Relaxed structures: I-42d CuBS2(110) on P42/mmc PtS(101)

3 cells of CuBS2(110) on 4 of PtS(101), with [1-10] along [010]; the film is strained by +4.2% and −1.2% in the plane and −1.2% along its normal. The learned potential PET-MAD placed the film on the substrate, for up to three pairs of terminations. DFT then relaxed up to 6 Å on each side of the interface, with the rest of the substrate held and the rest of the film rigid, and the same atoms of each slab alone.

The strained slab of I-42d CuBS2(110) alone (33 B, 33 Cu and 66 S atoms), relaxed in r2SCAN+rVV10:
132
Lattice="-6.9529 0 0 -3.4764 -14.0792 0 0 0 32" pbc="T T F"
S -5.972 -12.056 6.855
S -2.497 -7.363 6.855
S -5.974 -2.67 6.856
S -8.993 -11.791 7.495
S -5.517 -7.097 7.493
S -2.042 -2.404 7.493
Cu -4.051 -12.787 7.633
Cu -7.528 -8.094 7.632
Cu -4.053 -3.401 7.633
B -7.33 -12.709 7.815
B -3.855 -8.015 7.815
B -7.332 -3.322 7.816
Cu -5.87 -10.952 8.841
S -3.947 -9.598 8.85
Cu -2.394 -6.259 8.841
S -7.423 -4.906 8.85
Cu -5.871 -1.566 8.841
S -3.947 -0.213 8.85
B -9.292 -10.703 9.059
B -5.815 -6.011 9.059
B -2.338 -1.318 9.059
S -7.688 -9.595 9.254
S -4.212 -4.902 9.254
S -0.735 -0.209 9.255
S -9.445 -11.907 10.625
S -5.97 -7.214 10.626
S -2.493 -2.521 10.625
Cu -7.542 -13.09 10.782
B -4.03 -13.102 10.797
B -7.506 -8.409 10.796
Cu -4.066 -8.397 10.782
Cu -7.542 -3.704 10.782
B -4.03 -3.716 10.796
S -5.603 -11.933 10.947
S -2.127 -7.24 10.947
S -5.603 -2.547 10.947
S -7.344 -9.587 12.344
S -3.868 -4.894 12.344
S -0.391 -0.201 12.344
Cu -9.269 -10.753 12.529
B -5.786 -10.754 12.527
Cu -5.792 -6.06 12.529
B -2.309 -6.061 12.527
B -5.786 -1.368 12.527
Cu -2.316 -1.367 12.529
S -4.23 -9.576 12.702
S -7.706 -4.883 12.702
S -4.23 -0.19 12.702
S -5.967 -11.923 14.086
S -2.491 -7.23 14.086
S -5.967 -2.537 14.086
B -7.524 -13.1 14.261
Cu -4.05 -13.101 14.258
Cu -7.527 -8.408 14.258
B -4.047 -8.407 14.261
B -7.524 -3.714 14.261
Cu -4.05 -3.715 14.258
S -9.081 -11.932 14.443
S -5.605 -7.239 14.443
S -2.128 -2.546 14.443
S -3.868 -9.587 15.817
S -7.344 -4.894 15.817
S -3.868 -0.201 15.817
B -9.262 -10.754 16
Cu -5.792 -10.753 16.003
B -5.786 -6.061 16
Cu -2.316 -6.06 16.003
Cu -5.792 -1.367 16.003
B -2.309 -1.368 16
S -7.706 -9.576 16.176
S -4.23 -4.883 16.176
S -0.753 -0.19 16.176
S -9.444 -11.923 17.559
S -5.967 -7.23 17.559
S -2.491 -2.537 17.559
Cu -7.527 -13.101 17.732
B -4.047 -13.1 17.735
B -7.524 -8.407 17.735
Cu -4.05 -8.408 17.732
Cu -7.527 -3.715 17.732
B -4.047 -3.714 17.735
S -5.605 -11.932 17.917
S -2.128 -7.239 17.917
S -5.605 -2.546 17.917
S -7.344 -9.587 19.291
S -3.868 -4.894 19.291
S -0.391 -0.201 19.291
Cu -9.269 -10.753 19.477
B -5.786 -10.754 19.474
Cu -5.792 -6.06 19.477
B -2.309 -6.061 19.474
B -5.786 -1.368 19.474
Cu -2.316 -1.367 19.477
S -4.23 -9.576 19.649
S -7.706 -4.883 19.649
S -4.23 -0.19 19.649
S -5.966 -11.934 21.045
S -2.49 -7.241 21.045
S -5.966 -2.548 21.045
B -7.534 -13.101 21.198
Cu -4.03 -13.09 21.205
Cu -7.506 -8.397 21.205
B -4.057 -8.408 21.198
B -7.534 -3.715 21.198
Cu -4.03 -3.704 21.205
S -9.072 -11.91 21.384
S -5.596 -7.217 21.384
S -2.12 -2.524 21.384
S -3.882 -9.6 22.731
S -7.358 -4.907 22.731
S -3.881 -0.214 22.731
B -9.242 -10.702 22.945
B -5.765 -6.009 22.945
B -2.289 -1.316 22.945
Cu -5.7 -10.949 23.119
S -7.63 -9.595 23.149
Cu -2.224 -6.256 23.119
S -4.153 -4.902 23.149
Cu -5.7 -1.563 23.119
S -0.677 -0.209 23.149
B -4.236 -12.725 24.2
B -7.713 -8.032 24.2
B -4.236 -3.339 24.2
Cu -7.532 -12.784 24.337
Cu -4.056 -8.091 24.337
Cu -7.532 -3.398 24.337
S -9.537 -11.792 24.514
S -6.06 -7.099 24.514
S -2.584 -2.406 24.514
S -5.606 -12.052 25.112
S -2.129 -7.359 25.112
S -5.606 -2.666 25.112
